Relaxed structures: Pnma NiSi(001) on P42/mnm TiO2(100)

5 cells of NiSi(001) on 6 of TiO2(100), with [1-10] along [001]; the film is strained by −1.3% and −3.0% in the plane and +2.7% along its normal. The learned potential PET-MAD placed the film on the substrate, for up to three pairs of terminations. DFT then relaxed up to 6 Å on each side of the interface, with the rest of the substrate held and the rest of the film rigid, and the same atoms of each slab alone.

The interface (50 Ni, 96 O, 50 Si and 48 Ti atoms), relaxed in r2SCAN+rVV10:
244
Lattice="-5.9148 0 0 -2.9574 -13.7624 0 0 0 46.08" pbc="T T F"
O -5.917 -12.048 6.785
O -2.959 -12.048 6.785
O -5.917 -7.46 6.785
O -2.959 -7.46 6.785
O -5.917 -2.873 6.785
O -2.959 -2.873 6.785
Ti -7.397 -11.551 7.76
Ti -4.44 -11.551 7.76
Ti -7.397 -6.964 7.76
Ti -4.44 -6.964 7.76
Ti -4.44 -2.377 7.76
Ti -1.482 -2.377 7.76
O -5.912 -10.35 8.541
O -2.955 -10.35 8.541
O -5.912 -5.762 8.541
O -2.955 -5.762 8.541
O -5.912 -1.175 8.541
O -2.955 -1.175 8.541
O -7.393 -12.758 9.128
O -4.435 -12.758 9.128
O -7.393 -8.17 9.128
O -4.435 -8.17 9.128
O -4.435 -3.583 9.128
O -1.478 -3.583 9.128
Ti -5.925 -9.208 10.001
Ti -2.967 -9.208 10.001
Ti -5.925 -4.62 10.001
Ti -2.967 -4.62 10.001
Ti -2.967 -0.033 10.001
Ti -0.01 -0.033 10.001
O -7.394 -10.023 10.896
O -4.437 -10.023 10.896
O -4.437 -5.435 10.896
O -1.479 -5.435 10.896
O -4.437 -0.848 10.896
O -1.479 -0.848 10.896
O -5.914 -12.312 11.41
O -2.957 -12.312 11.41
O -5.914 -7.725 11.41
O -2.957 -7.725 11.41
O -5.914 -3.138 11.41
O -2.957 -3.138 11.41
Ti -7.394 -11.469 12.315
Ti -4.436 -11.469 12.315
Ti -4.436 -6.881 12.315
Ti -1.479 -6.881 12.315
Ti -4.436 -2.294 12.315
Ti -1.479 -2.294 12.315
O -5.915 -10.571 13.213
O -2.957 -10.571 13.213
O -5.915 -5.983 13.213
O -2.957 -5.983 13.213
O -5.915 -1.396 13.213
O -2.957 -1.396 13.213
O -7.394 -12.864 13.71
O -4.436 -12.864 13.71
O -7.394 -8.277 13.71
O -4.436 -8.277 13.71
O -4.436 -3.689 13.71
O -1.479 -3.689 13.71
Ti -5.915 -9.175 14.608
Ti -2.957 -9.175 14.608
Ti -5.915 -4.588 14.608
Ti -2.957 -4.588 14.608
Ti -2.957 0 14.608
Ti 0 0 14.608
O -7.394 -10.073 15.506
O -4.436 -10.073 15.506
O -4.436 -5.485 15.506
O -1.479 -5.485 15.506
O -4.436 -0.898 15.506
O -1.479 -0.898 15.506
O -5.915 -12.367 16.004
O -2.957 -12.367 16.004
O -5.915 -7.779 16.004
O -2.957 -7.779 16.004
O -5.915 -3.192 16.004
O -2.957 -3.192 16.004
Ti -7.394 -11.469 16.902
Ti -4.436 -11.469 16.902
Ti -4.436 -6.881 16.902
Ti -1.479 -6.881 16.902
Ti -4.436 -2.294 16.902
Ti -1.479 -2.294 16.902
O -5.915 -10.571 17.8
O -2.957 -10.571 17.8
O -5.915 -5.983 17.8
O -2.957 -5.983 17.8
O -5.915 -1.396 17.8
O -2.957 -1.396 17.8
O -7.394 -12.864 18.298
O -4.436 -12.864 18.298
O -7.394 -8.277 18.298
O -4.436 -8.277 18.298
O -4.436 -3.689 18.298
O -1.479 -3.689 18.298
Ti -5.915 -9.175 19.196
Ti -2.957 -9.175 19.196
Ti -5.915 -4.588 19.196
Ti -2.957 -4.588 19.196
Ti -2.957 0 19.196
Ti 0 0 19.196
O -7.388 -10.104 20.117
O -4.442 -10.095 20.128
O -4.429 -5.49 20.128
O -1.506 -5.494 20.138
O -4.448 -0.907 20.083
O -1.453 -0.902 20.101
O -5.951 -7.796 20.647
O -2.93 -3.161 20.56
O -5.889 -12.424 20.692
O -2.951 -12.404 20.672
O -2.975 -7.813 20.672
O -5.916 -3.298 20.724
Ti -4.407 -2.284 21.403
Ti -1.458 -2.265 21.438
Ti -7.397 -11.456 21.472
Ti -4.408 -11.438 21.463
Ti -4.46 -6.87 21.452
Ti -1.507 -6.891 21.506
O -2.949 -1.264 22.321
O -5.913 -10.533 22.439
O -2.948 -10.487 22.424
O -5.942 -5.876 22.389
O -5.847 -1.343 22.446
O -3.011 -5.941 22.569
O -4.319 -3.51 22.94
O -4.556 -8.166 22.97
O -1.665 -3.509 22.979
O -7.311 -12.759 23.056
O -4.282 -12.736 23.14
O -7.423 -8.13 23.071
Ti -5.955 -4.368 23.351
Ti -2.82 -0.03 23.579
Ti -3.074 -9.096 23.673
Ti -5.94 -9.295 23.762
Ti -5.809 -0.056 23.779
Ti -3.024 -4.647 23.857
O -1.327 -1.079 24.697
O -7.505 -9.922 24.807
O -4.513 -9.918 24.758
O -4.796 -4.907 24.819
O -1.325 -5.016 24.896
O -4.111 -0.656 24.903
Si -5.946 -5.1 26.086
Si -3.852 -7.563 26.247
Si -1.486 -1.854 26.207
Si -6.907 -13.486 26.346
Si -7.906 -10.32 26.38
Ni -4.253 -9.947 26.771
Ni -2.13 -4.09 26.778
Ni -2.783 -12.438 26.89
Ni -6.087 -7.221 26.932
Ni -3.694 -1.874 26.88
Ni -5.854 -3.134 27.375
Ni -6.404 -11.552 27.451
Ni -1.998 -0.042 27.484
Ni -2.305 -8.453 27.617
Ni -4.22 -5.723 27.583
Si -5.682 -0.841 27.848
Si -2.007 -6.195 27.913
Si -6.099 -9.258 27.968
Si -4.34 -11.709 28.223
Si -3.767 -3.618 28.172
Si -7.9 -12.188 29.037
Si -3.724 -9.382 29.015
Si -5.55 -6.714 29.049
Si -1.335 -3.878 28.974
Si -3.18 -1.158 29.015
Ni -0.977 -1.646 29.643
Ni -5.735 -12.698 29.716
Ni -7.458 -9.954 29.693
Ni -3.332 -7.148 29.655
Ni -5.131 -4.468 29.702
Ni -5.408 -8.579 30.324
Ni -1.286 -5.788 30.287
Ni -3.043 -3.062 30.315
Ni -4.829 -0.316 30.31
Ni -3.652 -11.299 30.37
Si -7.593 -8.036 30.948
Si -4.041 -13.558 30.97
Si -5.835 -10.8 30.991
Si -3.449 -5.302 30.977
Si -5.241 -2.537 30.953
Si -6.433 -13.165 31.869
Si -2.292 -10.412 31.869
Si -4.067 -7.66 31.869
Si -5.841 -4.907 31.869
Si -1.701 -2.155 31.869
Ni -8.606 -12.645 32.52
Ni -4.466 -9.892 32.52
Ni -6.24 -7.14 32.52
Ni -2.1 -4.387 32.52
Ni -3.874 -1.635 32.52
Ni -6.536 -11.268 33.178
Ni -2.395 -8.515 33.178
Ni -4.17 -5.763 33.178
Ni -5.944 -3.01 33.178
Ni -1.804 -0.258 33.178
Si -4.362 -11.788 33.828
Si -6.136 -9.035 33.828
Si -1.996 -6.283 33.828
Si -3.77 -3.531 33.828
Si -5.544 -0.778 33.828
Si -7.892 -12.169 34.719
Si -3.752 -9.417 34.719
Si -5.526 -6.665 34.719
Si -1.386 -3.912 34.719
Si -3.16 -1.16 34.719
Ni -5.72 -12.69 35.378
Ni -7.494 -9.938 35.378
Ni -3.354 -7.185 35.378
Ni -5.128 -4.433 35.378
Ni -0.988 -1.68 35.378
Ni -3.638 -11.306 36.008
Ni -5.413 -8.554 36.008
Ni -1.272 -5.801 36.008
Ni -3.047 -3.049 36.008
Ni -4.821 -0.296 36.008
Si -4.038 -13.538 36.646
Si -5.812 -10.786 36.646
Si -7.587 -8.033 36.646
Si -3.446 -5.281 36.646
Si -5.221 -2.528 36.646
Si -6.431 -13.167 37.617
Si -2.291 -10.414 37.617
Si -4.065 -7.662 37.617
Si -5.84 -4.909 37.617
Si -1.699 -2.156 37.617
Ni -8.583 -12.632 38.157
Ni -4.442 -9.88 38.157
Ni -6.217 -7.127 38.157
Ni -2.076 -4.375 38.157
Ni -3.851 -1.622 38.157
Ni -6.482 -11.236 38.813
Ni -2.342 -8.483 38.813
Ni -4.116 -5.731 38.813
Ni -5.891 -2.978 38.813
Ni -1.75 -0.226 38.813
Si -4.357 -11.79 39.346
Si -6.131 -9.037 39.346
Si -1.991 -6.285 39.346
Si -3.765 -3.532 39.346
Si -5.54 -0.78 39.346

The strained slab of Pnma NiSi(001) alone (50 Ni and 50 Si atoms), relaxed in r2SCAN+rVV10:
100
Lattice="-5.9148 0 0 -2.9574 -13.7624 0 0 0 26.88" pbc="T T F"
Si -6.777 -13.481 6.825
Si -6.295 -5.145 6.825
Si -7.93 -10.345 7.081
Si -1.508 -2.021 7.057
Si -4.035 -7.632 7.298
Ni -2.736 -12.477 7.482
Ni -2.228 -4.128 7.498
Ni -3.714 -1.823 7.519
Ni -4.228 -9.947 7.558
Ni -6.207 -7.255 7.562
Ni -6.342 -11.587 8.025
Ni -4.403 -5.54 8.049
Ni -5.838 -3.244 8.061
Ni -1.924 -0.063 8.079
Ni -2.299 -8.504 8.296
Si -2.152 -6.21 8.511
Si -5.619 -0.865 8.456
Si -6.078 -9.269 8.649
Si -4.293 -11.754 8.864
Si -3.783 -3.529 8.908
Si -7.827 -12.22 9.61
Si -5.572 -6.673 9.636
Si -3.156 -1.138 9.642
Si -1.374 -3.919 9.653
Si -3.717 -9.411 9.762
Ni -7.45 -9.976 10.326
Ni -3.369 -7.143 10.28
Ni -0.957 -1.661 10.256
Ni -5.699 -12.72 10.36
Ni -5.162 -4.471 10.366
Ni -3.595 -11.381 11.004
Ni -5.434 -8.544 10.973
Ni -1.294 -5.827 10.955
Ni -3.058 -3.05 11.005
Ni -4.821 -0.308 10.954
Si -4.033 -13.599 11.629
Si -5.795 -10.805 11.618
Si -7.614 -8.051 11.592
Si -3.456 -5.303 11.625
Si -5.245 -2.53 11.606
Si -6.43 -13.176 12.52
Si -2.289 -10.423 12.52
Si -4.064 -7.671 12.52
Si -5.838 -4.918 12.52
Si -1.698 -2.166 12.52
Ni -8.603 -12.656 13.17
Ni -4.463 -9.903 13.17
Ni -6.237 -7.151 13.17
Ni -2.097 -4.398 13.17
Ni -3.872 -1.646 13.17
Ni -6.533 -11.279 13.828
Ni -2.393 -8.526 13.828
Ni -4.167 -5.774 13.828
Ni -5.941 -3.021 13.828
Ni -1.801 -0.269 13.828
Si -4.359 -11.799 14.479
Si -6.133 -9.047 14.479
Si -1.993 -6.294 14.479
Si -3.767 -3.542 14.479
Si -5.542 -0.789 14.479
Si -7.889 -12.181 15.369
Si -3.749 -9.428 15.369
Si -5.523 -6.676 15.369
Si -1.383 -3.923 15.369
Si -3.157 -1.171 15.369
Ni -5.717 -12.701 16.028
Ni -7.492 -9.949 16.028
Ni -3.351 -7.196 16.028
Ni -5.126 -4.444 16.028
Ni -0.985 -1.691 16.028
Ni -3.635 -11.317 16.659
Ni -5.41 -8.565 16.659
Ni -1.27 -5.812 16.659
Ni -3.044 -3.06 16.659
Ni -4.819 -0.308 16.659
Si -4.035 -13.549 17.297
Si -5.809 -10.797 17.297
Si -7.584 -8.044 17.297
Si -3.443 -5.292 17.297
Si -5.218 -2.539 17.297
Si -6.428 -13.178 18.267
Si -2.288 -10.425 18.267
Si -4.062 -7.673 18.267
Si -5.837 -4.92 18.267
Si -1.696 -2.168 18.267
Ni -8.58 -12.643 18.807
Ni -4.439 -9.891 18.807
Ni -6.214 -7.138 18.807
Ni -2.073 -4.386 18.807
Ni -3.848 -1.633 18.807
Ni -6.479 -11.247 19.463
Ni -2.339 -8.494 19.463
Ni -4.114 -5.742 19.463
Ni -5.888 -2.989 19.463
Ni -1.748 -0.237 19.463
Si -4.354 -11.801 19.996
Si -6.128 -9.049 19.996
Si -1.988 -6.296 19.996
Si -3.763 -3.544 19.996
Si -5.537 -0.791 19.996
